Relaxed point defects in SnGe4 (I41/a)

Each is one defect in a periodic cell, named by the atoms that it adds and removes. Nearby atoms may have rearranged, and its site needn't be the most stable one. Unless it was free, the lattice is the bulk crystal's, which may come from another functional.

One Sn vacancy (Ge40Sn9, charge -2), loosely relaxed in r2SCAN+rVV10:
49
Lattice="0 9.2138 -5.8419 9.2138 0 -5.8419 -4.6069 -4.6069 -8.7629" pbc="T T T"
Ge 1.952 3.705 -17.701
Ge 3.628 2.679 -16.19
Sn 0.001 4.608 -16.129
Ge 2.692 0.969 -14.686
Sn 4.621 4.606 -14.663
Ge -1.096 2.817 -14.526
Ge 3.169 -3.891 -13.323
Ge 0.88 1.93 -13.252
Ge -3.12 3.884 -13.323
Sn 4.626 -0.021 -13.135
Ge 2.727 5.575 -13.072
Ge 6.52 3.692 -13.043
Ge -1.948 5.546 -11.863
Ge 1.855 3.673 -11.778
Ge 7.425 5.674 -11.842
Ge 3.637 -1.984 -11.689
Sn -0.022 -0.005 -11.715
Ge -3.627 1.984 -11.706
Ge 5.597 1.91 -11.605
Ge 3.673 7.321 -11.596
Ge 5.6 -2.666 -10.319
Ge 3.639 2.73 -10.324
Ge 5.629 6.473 -10.317
Ge 1.895 -1 -10.175
Ge -1.938 0.942 -10.156
Sn -0.051 4.657 -10.207
Ge 7.312 0.976 -10.062
Ge -3.807 -3.206 -9.946
Ge -2.8 -1.063 -8.96
Ge 2.73 0.942 -8.881
Ge 6.609 -1.006 -8.784
Sn 4.621 4.617 -8.755
Ge 0.93 -2.712 -8.684
Ge -0.973 2.704 -8.694
Ge 8.354 2.639 -8.555
Ge 0.863 6.577 -8.602
Ge -1.008 -1.838 -7.394
Ge 0.969 1.873 -7.389
Sn 4.657 -0.002 -7.313
Ge 6.512 3.601 -7.187
Ge 2.694 5.594 -7.214
Ge -0.77 7.774 -7.037
Ge 1.915 3.642 -5.936
Sn 0.009 0.002 -5.801
Ge 5.716 1.804 -5.704
Ge 3.687 2.645 -4.475
Sn -0.012 4.564 -4.326
Ge 1.932 -0.975 -4.242
Ge 2.624 1.018 -2.95

One Sn vacancy (Ge40Sn9, charge -4), loosely relaxed in r2SCAN+rVV10:
49
Lattice="0 9.2138 -5.8419 9.2138 0 -5.8419 -4.6069 -4.6069 -8.7629" pbc="T T T"
Ge 1.976 3.735 -17.722
Ge 3.64 2.69 -16.212
Ge 5.596 6.531 -16.173
Sn 0.015 4.595 -16.134
Ge 2.714 0.968 -14.694
Sn 4.612 4.605 -14.647
Ge -1.072 2.814 -14.487
Ge 3.195 -3.849 -13.398
Ge -3.164 3.842 -13.415
Ge 0.909 1.921 -13.269
Sn 4.632 -0.024 -13.14
Ge 2.721 5.578 -13.064
Ge 6.518 3.697 -13.039
Ge -1.977 5.5 -11.883
Ge 1.857 3.664 -11.766
Ge 7.436 5.685 -11.823
Ge 3.634 -1.983 -11.672
Sn -0.017 0.006 -11.697
Ge -3.601 1.992 -11.702
Ge 5.599 1.904 -11.593
Ge 3.678 7.33 -11.589
Ge 3.643 2.724 -10.326
Ge 5.629 6.486 -10.323
Ge 1.905 -0.996 -10.169
Ge -1.957 0.934 -10.151
Sn -0.069 4.661 -10.22
Ge 7.324 0.969 -10.072
Ge -3.847 -3.208 -9.948
Ge -2.796 -1.089 -8.935
Ge 2.724 0.949 -8.86
Ge 6.615 -1.013 -8.772
Sn 4.621 4.618 -8.754
Ge 0.936 -2.717 -8.679
Ge -0.986 2.705 -8.684
Ge 0.867 6.579 -8.584
Ge 8.345 2.638 -8.541
Ge -1.006 -1.869 -7.396
Ge 0.957 1.89 -7.394
Sn 4.658 0.01 -7.311
Ge 6.49 3.592 -7.191
Ge 2.712 5.609 -7.226
Ge -0.751 7.78 -7.041
Ge 1.91 3.659 -5.929
Sn 0.01 -0.001 -5.814
Ge 5.697 1.81 -5.656
Ge 3.664 2.657 -4.474
Ge 1.925 -0.97 -4.252
Sn -0.006 4.57 -4.322
Ge 2.616 1.015 -2.922

One Sn vacancy (Ge40Sn9, charge -3, atomic moments summing to 0.6 μB), loosely relaxed in r2SCAN+rVV10:
49
Lattice="0 9.2138 -5.8419 9.2138 0 -5.8419 -4.6069 -4.6069 -8.7629" pbc="T T T"
Ge 1.968 3.724 -17.72
Ge 3.636 2.689 -16.203
Ge 5.601 6.536 -16.161
Sn 0.013 4.604 -16.134
Ge 2.7 0.976 -14.69
Sn 4.615 4.605 -14.65
Ge -1.089 2.818 -14.515
Ge 3.196 -3.869 -13.374
Ge -3.155 3.866 -13.386
Ge 0.888 1.931 -13.261
Sn 4.628 -0.015 -13.137
Ge 2.722 5.577 -13.067
Ge 6.524 3.698 -13.04
Ge -1.969 5.521 -11.881
Ge 1.857 3.669 -11.771
Ge 7.436 5.683 -11.828
Ge 3.642 -1.983 -11.682
Sn -0.018 0.003 -11.704
Ge -3.614 1.99 -11.713
Ge 5.601 1.911 -11.597
Ge 3.674 7.324 -11.593
Ge 3.642 2.727 -10.323
Ge 5.627 6.48 -10.321
Ge 1.903 -1 -10.175
Ge -1.954 0.936 -10.157
Sn -0.066 4.654 -10.219
Ge 7.324 0.974 -10.067
Ge -3.841 -3.217 -9.93
Ge -2.802 -1.079 -8.945
Ge 2.732 0.942 -8.871
Ge 6.619 -1.008 -8.773
Sn 4.621 4.617 -8.755
Ge 0.935 -2.714 -8.684
Ge -0.98 2.7 -8.69
Ge 0.86 6.576 -8.594
Ge 8.348 2.637 -8.54
Ge -1.004 -1.853 -7.397
Ge 0.966 1.878 -7.394
Sn 4.658 0.001 -7.309
Ge 6.497 3.6 -7.183
Ge 2.702 5.598 -7.223
Ge -0.748 7.786 -7.028
Ge 1.917 3.646 -5.934
Sn 0.01 0.001 -5.811
Ge 5.706 1.803 -5.674
Ge 3.673 2.649 -4.465
Sn -0.004 4.561 -4.324
Ge 1.925 -0.974 -4.247
Ge 2.61 1.013 -2.926

One Ge vacancy (Ge39Sn10, charge +2), loosely relaxed in r2SCAN+rVV10:
49
Lattice="0 9.2138 -5.8419 9.2138 0 -5.8419 -4.6069 -4.6069 -8.7629" pbc="T T T"
Ge 1.993 3.673 -17.507
Ge 5.603 6.438 -16.069
Ge 3.788 2.739 -15.983
Sn 0.002 4.613 -16.044
Ge 2.751 0.951 -14.65
Ge -0.959 2.718 -14.522
Sn 5.103 4.558 -14.2
Ge 0.963 1.875 -13.2
Sn 4.659 -0.058 -13.112
Ge -2.736 3.619 -13.052
Ge 2.715 -3.628 -13.013
Ge 2.81 5.529 -12.993
Ge 7.012 5.575 -12.042
Ge 5.828 2.024 -11.945
Ge -1.899 5.549 -11.774
Sn 0.007 -0.016 -11.672
Ge -3.695 1.835 -11.67
Ge 1.875 3.644 -11.727
Sn 9.179 9.2 -11.686
Ge 3.652 7.368 -11.571
Ge 3.675 -1.932 -11.527
Ge 3.799 2.724 -10.465
Ge -3.682 -2.765 -10.354
Ge -1.959 0.892 -10.151
Ge 7.365 1.041 -10.22
Ge 5.576 6.554 -10.248
Ge 1.896 -0.975 -10.101
Sn -0.095 4.518 -10.101
Ge 6.474 -0.861 -8.961
Ge 2.767 1.017 -8.954
Ge -2.728 -1.062 -8.897
Sn 4.616 4.613 -8.791
Ge 1.036 -2.75 -8.65
Ge 8.237 2.755 -8.716
Ge 0.923 6.498 -8.687
Ge -1.376 2.679 -8.5
Ge 0.904 1.935 -7.504
Ge -0.947 -1.926 -7.381
Ge -1.024 7.373 -7.444
Sn 4.601 0.041 -7.296
Ge 6.495 3.652 -7.191
Ge 2.71 5.577 -7.225
Ge 1.838 3.661 -5.996
Sn 0.045 0.014 -5.91
Ge 5.568 1.916 -5.724
Sn -0.195 4.613 -4.564
Ge 3.575 2.724 -4.48
Ge 1.865 -0.973 -4.286
Ge 2.717 0.946 -3.026

One Ge vacancy (Ge39Sn10, charge -2), loosely relaxed in r2SCAN+rVV10:
49
Lattice="0 9.2138 -5.8419 9.2138 0 -5.8419 -4.6069 -4.6069 -8.7629" pbc="T T T"
Ge 1.914 3.615 -17.636
Ge 3.709 2.712 -16.164
Sn 0.017 4.598 -16.078
Ge 5.591 6.434 -16.128
Ge 2.759 0.951 -14.714
Ge -0.936 2.729 -14.494
Sn 4.767 4.51 -14.518
Ge 6.94 3.364 -13.315
Sn 4.678 -0.027 -13.151
Ge 0.998 1.837 -13.218
Ge 2.74 -3.657 -13.061
Ge 2.76 5.497 -13.054
Ge -2.715 3.621 -13.007
Ge 7.273 5.471 -11.907
Ge 5.626 1.961 -11.681
Ge 1.832 3.638 -11.735
Ge -1.8 5.479 -11.662
Ge 3.669 -1.896 -11.591
Sn -0.112 0.03 -11.638
Ge 3.649 7.312 -11.628
Ge -3.555 1.811 -11.549
Ge 3.67 2.688 -10.384
Ge 5.606 6.466 -10.358
Ge -3.62 -2.694 -10.347
Ge 1.882 -0.953 -10.154
Ge 7.336 0.951 -10.197
Ge -1.711 1.274 -9.861
Sn -0.064 4.151 -9.898
Ge 6.508 -0.954 -8.887
Ge -2.636 -0.908 -8.933
Ge 2.638 1.034 -8.879
Sn 4.595 4.601 -8.799
Ge 0.912 6.43 -8.767
Ge 1.01 -2.728 -8.68
Ge 8.266 2.726 -8.744
Ge 0.712 2.198 -7.701
Ge -0.945 -1.946 -7.37
Ge -0.954 7.3 -7.397
Sn 4.569 0.01 -7.348
Ge 6.518 3.631 -7.239
Ge 2.72 5.629 -7.234
Sn 0.007 0.144 -6.035
Ge 1.866 3.66 -6.026
Ge 5.576 1.882 -5.773
Ge 3.635 2.734 -4.508
Ge 1.849 -0.967 -4.377
Sn 0.003 4.656 -4.434
Ge 2.717 0.949 -3.07
Sn 0.036 0.007 -0.034

One Ge vacancy (Ge39Sn10, charge -4), loosely relaxed in r2SCAN+rVV10:
49
Lattice="0 9.2138 -5.8419 9.2138 0 -5.8419 -4.6069 -4.6069 -8.7629" pbc="T T T"
Ge 1.92 3.6 -17.64
Ge 3.692 2.817 -16.084
Sn 0.021 4.594 -16.082
Ge 5.54 6.385 -16.055
Ge 2.774 0.958 -14.714
Ge -0.958 2.718 -14.505
Sn 5.006 4.388 -14.286
Ge 0.993 1.876 -13.246
Sn 4.678 0.108 -13.056
Ge 2.814 5.498 -13.103
Ge 2.74 -3.634 -13.035
Ge -2.718 3.643 -13.021
Ge 7.121 5.189 -12.094
Ge 5.785 2.319 -11.927
Sn -0.021 0.028 -11.655
Ge 1.894 3.645 -11.749
Ge -1.868 5.592 -11.732
Ge 3.695 -1.874 -11.56
Ge -3.667 1.864 -11.577
Ge 3.656 7.278 -11.581
Ge 3.743 2.651 -10.428
Ge 5.666 6.421 -10.407
Ge -3.663 -2.716 -10.322
Ge 7.221 1.018 -10.235
Ge 1.895 -0.972 -10.118
Ge -1.868 1.07 -10.051
Sn -0.048 4.489 -10.142
Ge 6.522 -0.96 -8.891
Ge -2.735 -0.927 -8.867
Ge 2.71 1.018 -8.865
Sn 4.583 4.599 -8.817
Ge 8.244 2.713 -8.725
Ge 0.922 6.488 -8.672
Ge 0.993 -2.744 -8.644
Ge -1.357 2.928 -8.359
Ge 0.852 1.972 -7.493
Ge -0.965 -1.878 -7.402
Sn 4.595 -0.033 -7.318
Ge -1.03 7.233 -7.343
Ge 6.488 3.638 -7.234
Ge 2.707 5.567 -7.215
Sn -0.001 0.061 -5.862
Ge 1.846 3.638 -5.932
Sn -0.004 9.18 -5.859
Ge 5.579 1.875 -5.757
Ge 3.644 2.738 -4.486
Sn -0.114 4.663 -4.462
Ge 1.875 -0.983 -4.309
Ge 2.715 0.967 -3.023

One Ge vacancy (Ge39Sn10, charge -3, atomic moments summing to 0.6 μB), loosely relaxed in r2SCAN+rVV10:
49
Lattice="0 9.2138 -5.8419 9.2138 0 -5.8419 -4.6069 -4.6069 -8.7629" pbc="T T T"
Ge 1.913 3.611 -17.638
Ge 3.704 2.711 -16.171
Sn 0.016 4.598 -16.08
Ge 5.594 6.434 -16.141
Ge 2.764 0.952 -14.708
Ge -0.938 2.721 -14.503
Sn 4.757 4.511 -14.524
Ge 6.959 3.377 -13.362
Sn 4.683 -0.026 -13.155
Ge 0.997 1.851 -13.222
Ge 2.744 -3.656 -13.062
Ge 2.754 5.501 -13.053
Ge -2.704 3.634 -13.014
Ge 7.302 5.471 -11.901
Ge 5.638 1.977 -11.699
Ge 1.813 3.65 -11.718
Ge -1.78 5.51 -11.685
Ge 3.672 -1.894 -11.588
Sn -0.103 0.046 -11.63
Ge 3.654 7.316 -11.619
Ge -3.54 1.825 -11.539
Ge 3.666 2.69 -10.385
Ge 5.607 6.455 -10.364
Ge -3.615 -2.691 -10.344
Ge 1.887 -0.947 -10.155
Ge 7.33 0.949 -10.201
Sn -0.145 4.148 -9.902
Ge -1.695 1.32 -9.838
Ge 6.511 -0.961 -8.881
Ge -2.623 -0.883 -8.946
Ge 2.642 1.035 -8.857
Sn -4.564 -4.601 -8.792
Sn 4.592 4.598 -8.793
Ge 0.914 6.396 -8.772
Ge 1.006 -2.722 -8.679
Ge 8.264 2.716 -8.733
Ge 0.65 2.145 -7.72
Ge -0.953 -1.918 -7.388
Ge -0.937 7.303 -7.409
Sn 4.579 0.012 -7.344
Ge 6.513 3.633 -7.237
Ge 2.705 5.599 -7.226
Sn 0.029 0.125 -6.006
Ge 1.849 3.606 -6.039
Ge 5.577 1.887 -5.76
Ge 3.625 2.743 -4.504
Ge 1.844 -0.987 -4.357
Sn 0.022 4.641 -4.421
Ge 2.719 0.944 -3.065

One interstitial Sn atom (Ge40Sn11, charge +2), loosely relaxed in r2SCAN+rVV10:
51
Lattice="0 9.2138 -5.8419 9.2138 0 -5.8419 -4.6069 -4.6069 -8.7629" pbc="T T T"
Ge 1.838 3.599 -17.595
Ge 3.598 2.638 -16.198
Sn -0.022 4.575 -16.042
Ge 2.696 0.92 -14.706
Sn 4.439 4.581 -14.66
Sn 4.667 -4.5 -14.499
Ge -0.975 2.705 -14.488
Ge 0.939 1.811 -13.261
Sn 4.547 -0.095 -13.154
Ge 2.658 -3.705 -13.017
Ge -2.715 3.586 -13.003
Ge 2.669 5.587 -13.036
Sn 6.364 3.45 -12.885
Ge 2.039 3.523 -11.891
Ge -1.867 5.534 -11.765
Sn -0.018 -0.042 -11.68
Ge 3.518 -1.916 -11.599
Ge -3.644 1.84 -11.556
Ge 7.35 5.621 -11.633
Ge 3.618 7.302 -11.557
Ge 5.475 1.564 -11.362
Ge 5.494 -2.707 -10.364
Ge -3.626 -2.721 -10.32
Sn 0.207 4.519 -10.335
Ge 5.509 6.473 -10.27
Ge 3.623 2.641 -10.232
Ge 1.833 -1.003 -10.087
Ge -1.887 0.904 -10.123
Ge 7.392 0.872 -10.044
Ge -2.732 -0.992 -8.831
Ge 6.454 -0.987 -8.773
Ge 2.669 0.911 -8.813
Ge -0.897 2.647 -8.708
Sn 4.604 4.564 -8.731
Ge -1.837 5.415 -8.726
Ge 0.909 -2.755 -8.648
Ge 8.237 2.685 -8.629
Ge 1.003 6.476 -8.623
Ge -0.99 -1.914 -7.378
Ge 0.972 1.845 -7.345
Ge -0.907 7.412 -7.27
Sn 4.556 -0.017 -7.25
Ge 6.48 3.575 -7.185
Ge 2.73 5.531 -7.158
Ge 1.889 3.608 -5.912
Sn -0.005 -0.049 -5.826
Ge 5.551 1.853 -5.718
Ge 3.631 2.681 -4.461
Ge 1.878 -0.988 -4.268
Sn 0.027 4.549 -4.33
Ge 2.72 0.942 -2.999

One interstitial Sn atom (Ge40Sn11, charge -2), loosely relaxed in r2SCAN+rVV10:
51
Lattice="0 9.2138 -5.8419 9.2138 0 -5.8419 -4.6069 -4.6069 -8.7629" pbc="T T T"
Ge 1.925 3.577 -17.633
Ge 3.68 2.683 -16.175
Ge 5.538 6.448 -16.216
Sn 0.053 4.58 -16.06
Ge 2.708 1.023 -14.654
Sn 4.63 4.576 -14.62
Ge -0.95 2.695 -14.519
Sn 4.615 -0.036 -13.2
Ge 0.958 1.931 -13.203
Ge -2.693 3.628 -13.053
Ge 6.535 3.569 -13.106
Ge 2.767 5.528 -13.051
Ge 2.745 -3.693 -13.041
Ge 6.051 1.598 -11.754
Ge -1.89 5.608 -11.842
Sn 0.025 -0.002 -11.699
Ge 1.848 3.68 -11.74
Ge 7.419 5.397 -11.736
Ge 3.62 -1.884 -11.62
Ge -3.599 1.854 -11.603
Ge 3.738 7.179 -11.507
Ge 3.757 2.637 -10.553
Ge -3.54 -2.765 -10.296
Sn 0 4.738 -10.264
Ge 5.694 6.366 -10.31
Ge 1.896 -0.97 -10.127
Ge -1.833 0.993 -10.13
Ge 6.168 1.49 -9.256
Ge -2.664 -0.963 -8.915
Ge 2.752 1.012 -8.928
Ge -0.897 2.825 -8.772
Sn 4.569 4.51 -8.816
Ge 1.039 -2.751 -8.663
Ge 6.401 -1.151 -8.724
Ge 1.077 6.517 -8.658
Ge 8.294 2.832 -8.496
Ge -0.927 -1.894 -7.468
Ge 0.983 1.887 -7.506
Ge -0.913 7.159 -7.317
Sn 4.493 -0.072 -7.228
Ge 2.755 5.506 -7.187
Ge 6.433 3.696 -7.129
Sn -0.681 0.37 -6.225
Ge 1.981 3.532 -5.96
Sn 0.018 9.166 -5.845
Ge 5.598 1.82 -5.737
Ge 1.85 -1.013 -4.502
Ge 3.708 2.656 -4.444
Sn 0.127 4.505 -4.377
Sn -0.497 0.2 -3.477
Ge 2.791 0.857 -3.062

One interstitial Sn atom (Ge40Sn11, charge -4), loosely relaxed in r2SCAN+rVV10:
51
Lattice="0 9.2138 -5.8419 9.2138 0 -5.8419 -4.6069 -4.6069 -8.7629" pbc="T T T"
Sn 4.638 4.488 -20.162
Ge 1.75 3.591 -17.64
Ge 3.614 2.674 -16.31
Sn 0.001 4.645 -16.019
Ge 2.733 0.972 -14.782
Sn 4.591 4.5 -14.695
Ge -0.878 2.72 -14.467
Ge 7.144 6.168 -13.685
Sn 4.61 -0.003 -13.234
Ge 1.075 1.958 -13.217
Ge 2.575 -3.696 -13.078
Ge 2.716 5.485 -13.109
Ge -2.571 3.596 -12.911
Ge 6.398 3.771 -12.863
Ge 3.914 7.257 -11.868
Ge 3.467 -1.858 -11.765
Sn -0.012 0.07 -11.737
Ge -1.865 5.629 -11.746
Ge -3.592 1.78 -11.598
Ge 5.417 1.89 -11.634
Ge 1.59 3.818 -11.629
Ge 8.006 6.629 -11.438
Ge 5.326 -2.795 -10.553
Ge 3.492 2.777 -10.409
Ge 5.725 6.405 -10.436
Ge -3.606 -2.79 -10.237
Ge 1.838 -0.939 -10.177
Ge 7.248 0.959 -10.226
Ge -1.818 1.057 -10.075
Sn -0.322 4.958 -9.716
Ge 6.262 -1.054 -9.089
Ge -2.622 -0.924 -8.9
Ge 2.616 1.026 -8.93
Sn 4.695 4.555 -8.862
Ge 0.995 -2.685 -8.658
Ge 8.312 2.663 -8.704
Ge 1.44 6.612 -8.711
Ge -1.075 2.746 -8.493
Sn 4.573 0.075 -7.495
Ge -0.916 -1.85 -7.37
Ge 0.923 1.841 -7.394
Ge 6.552 3.628 -7.29
Ge 2.943 5.516 -7.174
Ge 1.936 3.597 -5.991
Ge 5.557 1.883 -5.858
Sn 0.111 -0.049 -5.731
Ge 2.296 -1.008 -4.483
Ge 3.689 2.738 -4.51
Sn 0.012 4.564 -4.503
Ge 2.787 0.992 -3.038
Sn -0.315 -0.763 -2.409

One interstitial Sn atom (Ge40Sn11, charge -1, atomic moments summing to 0.5 μB), relaxed in r2SCAN+rVV10:
51
Lattice="0 9.2138 -5.8419 9.2138 0 -5.8419 -4.6069 -4.6069 -8.7629" pbc="T T T"
Ge 1.921 3.55 -17.655
Ge 3.664 2.644 -16.175
Ge 5.53 6.375 -16.225
Sn 0.037 4.546 -16.122
Ge 2.748 1.009 -14.602
Sn 4.612 4.534 -14.625
Ge -0.957 2.697 -14.547
Ge 0.947 1.927 -13.234
Sn 4.667 -0.028 -13.131
Ge -2.688 3.629 -13.071
Ge 6.504 3.57 -13.079
Ge 2.748 5.557 -13.082
Ge 2.75 -3.71 -13.045
Ge 1.773 3.72 -11.797
Ge -1.874 5.587 -11.839
Sn 0.023 -0.002 -11.724
Ge 7.418 5.355 -11.694
Ge 3.643 -1.913 -11.625
Ge -3.586 1.883 -11.594
Ge 5.586 1.877 -11.621
Ge 3.797 7.242 -11.622
Ge 3.57 2.753 -10.477
Ge -3.6 -2.762 -10.286
Ge 5.668 6.356 -10.333
Ge 1.892 -0.991 -10.171
Sn -0.042 4.677 -10.214
Ge -1.832 0.965 -10.145
Ge 6.215 1.681 -9.301
Ge 2.728 0.992 -8.967
Ge -2.66 -0.95 -8.883
Ge 6.416 -1.256 -8.763
Sn 4.615 4.524 -8.78
Ge 1.012 -2.779 -8.738
Ge -0.945 2.737 -8.707
Ge 0.961 6.542 -8.667
Ge 8.299 2.911 -8.489
Ge -0.911 -1.935 -7.501
Ge 1.015 1.914 -7.5
Sn 4.591 0.007 -7.352
Ge 2.732 5.553 -7.256
Ge -1 7.137 -7.278
Ge 6.458 3.723 -7.063
Sn 0.19 -0.084 -6.087
Ge 1.967 3.601 -5.97
Sn 0 9.137 -5.855
Ge 5.612 1.829 -5.727
Ge 3.696 2.679 -4.487
Ge 2.032 -1.045 -4.383
Sn 0.147 4.542 -4.348
Sn -0.686 0.201 -3.52
Ge 2.754 0.929 -3.052

One interstitial Sn atom (Ge40Sn11, charge -3, atomic moments summing to 0.5 μB), loosely relaxed in r2SCAN+rVV10:
51
Lattice="0 9.2138 -5.8419 9.2138 0 -5.8419 -4.6069 -4.6069 -8.7629" pbc="T T T"
Sn 4.574 4.489 -20.111
Ge 1.75 3.612 -17.617
Ge 3.608 2.693 -16.277
Ge 5.418 6.429 -16.306
Sn -0.034 4.65 -16.032
Ge 2.709 0.953 -14.795
Sn 4.628 4.498 -14.68
Ge -0.957 2.731 -14.497
Ge 7.598 6.087 -13.758
Ge 0.994 1.877 -13.294
Sn 4.563 -0.007 -13.211
Ge 2.758 5.543 -13.141
Ge 2.57 -3.652 -13.007
Ge -2.612 3.619 -12.913
Ge 6.491 3.816 -12.906
Ge 1.841 3.665 -11.838
Ge -1.846 5.621 -11.752
Ge 3.529 -1.866 -11.678
Sn -0.017 0.026 -11.719
Ge 5.491 1.906 -11.719
Ge 3.773 7.297 -11.729
Ge -3.592 1.806 -11.571
Ge 7.913 6.621 -11.397
Ge 3.597 2.706 -10.409
Ge 5.653 6.438 -10.409
Ge -3.63 -2.691 -10.186
Ge 7.226 0.973 -10.24
Sn 0.009 4.616 -10.171
Ge 1.853 -0.945 -10.149
Ge -1.809 1.053 -10.081
Ge 6.377 -1.078 -8.988
Ge -2.652 -0.871 -8.87
Ge 2.681 0.997 -8.901
Sn 4.603 4.586 -8.855
Ge 0.968 -2.694 -8.656
Ge 8.268 2.703 -8.7
Ge 1.113 6.492 -8.7
Ge -1.014 2.785 -8.583
Ge -0.945 -1.844 -7.381
Sn 4.614 0.016 -7.414
Ge 0.948 1.881 -7.417
Ge 6.482 3.631 -7.302
Ge 2.791 5.54 -7.2
Ge 1.902 3.612 -5.95
Sn 0.059 0.004 -5.8
Ge 5.561 1.889 -5.823
Ge 3.667 2.716 -4.51
Sn -0.018 4.606 -4.458
Ge 2.092 -0.996 -4.376
Ge 2.716 1.029 -3.002
Sn -0.282 -0.535 -2.374

One interstitial Ge atom (Ge41Sn10, charge -2), loosely relaxed in r2SCAN+rVV10:
51
Lattice="0 9.2138 -5.8419 9.2138 0 -5.8419 -4.6069 -4.6069 -8.7629" pbc="T T T"
Ge 1.876 3.635 -17.692
Ge 3.615 2.751 -16.198
Ge 5.515 6.515 -16.179
Sn 0.084 4.636 -16.014
Ge 2.676 0.987 -14.748
Sn 4.561 4.63 -14.614
Ge -1.026 2.74 -14.538
Ge 0.921 1.925 -13.294
Ge 8.1 7.243 -13.179
Ge 2.696 -3.616 -13.062
Sn 4.53 0.093 -13.114
Ge -2.777 3.629 -13.066
Ge 6.412 3.604 -13.06
Ge 2.684 5.667 -13.071
Ge 1.818 3.711 -11.865
Ge -1.98 5.597 -11.837
Sn -0.021 0.051 -11.713
Ge 7.257 5.48 -11.726
Ge 3.603 -1.841 -11.608
Ge -3.669 1.879 -11.601
Ge 3.275 7.573 -11.623
Ge 5.496 1.927 -11.519
Ge 5.438 6.578 -10.494
Ge 7.463 0.901 -10.366
Ge 3.552 2.83 -10.373
Sn -0.113 4.559 -10.29
Ge -3.695 -2.6 -10.228
Ge 1.868 -0.889 -10.145
Ge -1.909 0.986 -10.129
Ge 2.967 7.68 -9.083
Ge 6.492 -0.917 -8.929
Ge 2.707 1.075 -8.907
Ge -2.761 -0.858 -8.783
Sn 4.576 4.694 -8.821
Ge 0.94 -2.623 -8.678
Ge 8.192 2.669 -8.709
Ge -1.014 2.721 -8.647
Ge 0.83 6.329 -8.595
Ge -1.003 -1.83 -7.377
Sn 4.587 0.028 -7.371
Ge 0.913 1.817 -7.395
Ge 6.454 3.654 -7.271
Ge 2.682 5.484 -7.148
Sn 0.552 -0.306 -5.863
Sn 9.172 -0.019 -5.876
Ge 1.826 3.564 -5.93
Ge 5.564 1.902 -5.794
Ge 3.654 2.756 -4.519
Sn -0.021 4.569 -4.375
Ge 0.635 -0.274 -3.134
Ge 2.781 1.127 -2.914

One interstitial Ge atom (Ge41Sn10, charge -4), loosely relaxed in r2SCAN+rVV10:
51
Lattice="0 9.2138 -5.8419 9.2138 0 -5.8419 -4.6069 -4.6069 -8.7629" pbc="T T T"
Ge 1.836 3.559 -17.574
Ge 3.657 2.697 -16.177
Sn -0.171 4.639 -16.214
Ge 5.484 6.504 -16.138
Ge 2.721 0.959 -14.713
Ge -1.043 2.757 -14.563
Sn 4.569 4.578 -14.595
Ge 0.915 1.91 -13.317
Sn 4.587 -0.027 -13.14
Ge -2.806 3.624 -13.066
Ge 2.656 -3.712 -12.996
Ge 6.401 3.593 -12.979
Ge 2.695 5.504 -12.995
Ge 1.707 3.619 -11.78
Ge 7.335 5.532 -11.818
Ge -1.994 5.588 -11.803
Sn -0.039 0.057 -11.737
Sn 8.973 8.935 -11.686
Ge 3.56 -1.9 -11.581
Ge -3.626 1.839 -11.575
Ge 5.304 1.913 -11.557
Ge 3.555 7.006 -11.241
Ge -1.72 -2.433 -10.896
Ge 5.671 6.315 -10.262
Ge 7.009 0.929 -10.155
Ge 3.447 2.766 -10.241
Sn -0.121 4.683 -10.185
Ge 1.798 -0.979 -10.121
Ge -1.908 0.959 -10.051
Ge 1.704 6.476 -9.438
Ge -2.819 -1.069 -8.949
Ge 2.654 0.91 -8.803
Ge 8.148 2.64 -8.775
Ge 0.94 -2.805 -8.653
Ge 6.391 -1.007 -8.745
Ge -1.036 2.747 -8.635
Sn 4.644 4.526 -8.648
Ge -0.857 7.053 -7.653
Ge -1.043 -1.899 -7.442
Ge 0.859 1.819 -7.367
Ge 2.669 5.612 -7.292
Ge 6.572 3.57 -7.185
Sn 4.415 -0.172 -7.133
Ge 1.847 3.656 -6.034
Sn -0.239 -0.027 -5.824
Ge 5.579 1.828 -5.785
Ge 3.612 2.719 -4.581
Sn -0.003 4.563 -4.402
Ge 3.249 0.162 -4.341
Ge 0.973 -0.426 -3.576
Ge 0.659 1.345 -1.826

One interstitial Ge atom (Ge41Sn10, charge +1, atomic moments summing to 0.5 μB), loosely relaxed in r2SCAN+rVV10:
51
Lattice="0 9.2138 -5.8419 9.2138 0 -5.8419 -4.6069 -4.6069 -8.7629" pbc="T T T"
Sn 4.605 4.568 -20.377
Ge 1.881 3.627 -17.644
Ge 3.632 2.705 -16.195
Ge 5.517 6.465 -16.21
Sn 0.017 4.593 -16.062
Ge 2.715 0.966 -14.734
Sn 4.592 4.585 -14.64
Ge -0.962 2.721 -14.523
Ge 0.968 1.891 -13.278
Sn 4.567 -0.004 -13.153
Ge 2.671 -3.645 -13.057
Ge 6.436 3.576 -13.072
Ge 2.704 5.546 -13.1
Ge -2.698 3.594 -13.038
Ge 1.83 3.662 -11.815
Ge -1.929 5.574 -11.806
Sn 0 0.034 -11.712
Ge 7.286 5.404 -11.692
Ge 3.756 7.276 -11.721
Ge 3.607 -1.886 -11.612
Ge -3.648 1.865 -11.587
Ge 5.459 1.886 -11.598
Ge 3.562 2.75 -10.351
Ge 5.571 6.457 -10.311
Ge -3.59 -2.662 -10.237
Ge 1.858 -0.967 -10.158
Ge 7.26 0.945 -10.18
Sn -0.047 4.606 -10.245
Ge -1.862 1.01 -10.145
Ge 6.436 -1.025 -8.867
Ge 2.677 0.983 -8.907
Ge -2.681 -0.855 -8.821
Sn 4.578 4.584 -8.78
Ge 0.959 -2.711 -8.69
Ge -0.977 2.738 -8.661
Ge 0.995 6.46 -8.677
Ge 8.236 2.696 -8.646
Ge -0.976 -1.911 -7.42
Sn 4.578 0.052 -7.357
Ge 0.95 1.891 -7.427
Ge -1.088 7.171 -7.306
Ge 6.467 3.64 -7.227
Ge 2.737 5.563 -7.194
Ge 1.89 3.621 -5.964
Sn 0.012 -0.02 -5.898
Ge 5.558 1.898 -5.767
Ge 3.656 2.756 -4.504
Ge 2.05 -0.998 -4.408
Sn 0.049 4.546 -4.364
Ge 2.785 0.996 -3.027
Ge 0.116 -0.189 -2.845
